Relaxed surfaces of Sn2Th3S3 (I4/mmm)

Miller indices refer to the conventional cell with roughly a = 4.1 Å, c = 23.5 Å. A slab's termination, or an adsorbate's site, needn't be the most stable one. Unless it was free, the lattice is the bulk crystal's, which may come from another functional.

A (001) slab (3 S, 2 Sn and 3 Th atoms), relaxed in r2SCAN+rVV10 with the first 4 atoms held:
8
Lattice="4.066 0 0 0 4.066 0 0 0 24.5287" pbc="T T F"
S 2.033 2.033 10.605
Th 0 0 10.939
Sn 2.033 0 13.662
Sn 0 2.033 13.662
S 0 0 7.776
Th 2.033 2.033 7.918
Th 2.033 2.033 16.272
S 0 0 17.008

A (001) slab (3 S, 2 Sn and 3 Th atoms), relaxed in r2SCAN+rVV10 with the first 4 atoms held:
8
Lattice="4.066 0 0 0 4.066 0 0 0 24.6008" pbc="T T F"
Th 2.033 2.033 10.533
S 0 0 10.867
Th 0 0 13.662
S 2.033 2.033 13.662
Sn 2.033 0 7.717
Sn 0 2.033 7.717
Th 2.033 2.033 16.367
S 0 0 16.732

A (112) slab (12 S, 8 Sn and 12 Th atoms), relaxed in r2SCAN+rVV10:
32
Lattice="5.7501 0 0 0 12.0516 0 0 0 25.4891" pbc="T T F"
S 2.875 8.681 7.686
Th 0 8.455 8.209
Sn 1.43 5.36 8.391
Sn 4.32 5.36 8.391
S 0 11.509 8.403
Th 2.875 11.199 8.79
S 2.875 1.896 9.147
Th 0 2.385 9.387
Th 2.875 7.676 10.606
S 0 7.871 10.841
Th 0 10.634 11.222
Sn 1.443 4.674 11.266
Sn 4.307 4.674 11.266
S 2.875 10.709 11.487
S 0 1.298 11.996
Th 2.875 1.754 12.065
Th 0 6.868 13.424
S 2.875 7.324 13.493
S 0 9.965 14.002
Sn 1.432 3.948 14.223
Sn 4.319 3.948 14.223
Th 2.875 10.04 14.267
S 2.875 0.751 14.648
Th 0 0.946 14.883
Th 2.875 6.237 16.102
S 0 6.726 16.342
Th 0 9.475 16.699
Sn 1.445 3.262 17.098
Sn 4.305 3.262 17.098
S 2.875 9.165 17.086
Th 2.875 0.167 17.28
S 0 11.993 17.803

A (110) slab (24 S, 16 Sn and 24 Th atoms), relaxed in r2SCAN+rVV10:
64
Lattice="5.7501 0 0 0 23.4073 0 0 0 27.1203" pbc="T T F"
Sn 1.438 17.555 7.684
Sn 4.313 17.555 7.684
S 0 2.794 9.006
S 2.875 8.909 9.006
S 0 11.789 9.048
S 2.875 23.322 9.048
S 2.875 14.366 9.251
S 0 20.745 9.251
Th 0 14.83 9.39
Th 2.875 20.281 9.39
Th 0 0.085 9.52
Th 2.875 11.619 9.52
Th 2.875 2.887 9.555
Th 0 8.817 9.555
Sn 1.438 5.852 10.478
Sn 4.313 5.852 10.478
Sn 1.438 17.555 10.615
Sn 4.313 17.555 10.615
Th 2.875 0.066 12.003
Th 0 11.637 12.003
Th 0 3.127 12.079
Th 2.875 8.577 12.079
Th 2.875 14.899 12.121
Th 0 20.211 12.121
S 0 14.453 12.169
S 2.875 20.658 12.169
S 2.875 2.85 12.25
S 0 8.853 12.25
S 2.875 11.764 12.258
S 0 23.347 12.258
Sn 1.438 5.852 13.454
Sn 4.313 5.852 13.454
Sn 1.438 17.555 13.666
Sn 4.313 17.555 13.666
S 2.875 0.061 14.862
S 0 11.643 14.862
S 2.875 14.554 14.87
S 0 20.557 14.87
S 0 2.749 14.952
Th 2.875 3.196 14.999
Th 0 8.508 14.999
S 2.875 8.954 14.952
Th 0 14.831 15.041
Th 2.875 20.28 15.041
Th 2.875 11.77 15.118
Th 0 23.341 15.118
Sn 1.438 5.852 16.505
Sn 4.313 5.852 16.505
Sn 1.438 17.555 16.642
Sn 4.313 17.555 16.642
Th 0 11.789 17.6
Th 2.875 14.59 17.565
Th 0 20.52 17.565
Th 2.875 23.322 17.6
Th 0 3.127 17.73
Th 2.875 8.577 17.73
S 2.875 2.662 17.869
S 0 9.042 17.869
S 0 0.085 18.072
S 2.875 11.618 18.072
S 0 14.498 18.114
S 2.875 20.613 18.114
Sn 1.438 5.852 19.436
Sn 4.313 5.852 19.436

A (103) slab (18 S, 12 Sn and 18 Th atoms), relaxed in r2SCAN+rVV10:
48
Lattice="4.066 0 0 0 26.3949 0 0 0 26.4372" pbc="T T F"
S 0 10.741 8.082
Sn 2.033 2.911 8.242
S 2.033 6.906 8.427
Sn 0 16.435 8.379
S 0 20.207 8.451
Th 0 13.238 9.425
Th 2.033 9.429 9.482
Th 2.033 26.151 9.535
Th 0 5.382 9.648
Th 0 22.572 9.772
Th 2.033 18.934 9.955
Sn 0 2.235 10.242
Sn 2.033 15.649 10.291
S 2.033 11.822 10.939
S 0 25.015 11.118
S 0 8.585 11.361
S 2.033 21.724 11.562
S 2.033 5.102 11.655
S 0 18.285 11.912
Sn 2.033 1.425 12.291
Sn 0 14.641 12.303
Th 0 11.328 12.963
Th 2.033 24.428 13.033
Th 2.033 7.537 13.142
Th 0 20.781 13.295
Th 0 3.89 13.404
Th 2.033 16.99 13.474
Sn 0 0.499 14.146
Sn 2.033 13.678 14.134
S 2.033 10.033 14.525
S 0 23.216 14.782
S 0 6.595 14.875
S 2.033 19.733 15.077
S 2.033 3.304 15.319
S 0 16.496 15.498
Sn 0 12.669 16.147
Sn 2.033 26.083 16.195
Th 0 9.384 16.482
Th 2.033 5.747 16.665
Th 2.033 22.936 16.789
Th 0 2.167 16.902
Th 2.033 15.08 17.012
Th 0 18.889 16.955
S 2.033 8.111 17.986
S 0 21.412 18.011
Sn 2.033 11.883 18.059
Sn 0 25.407 18.195
S 2.033 17.577 18.355
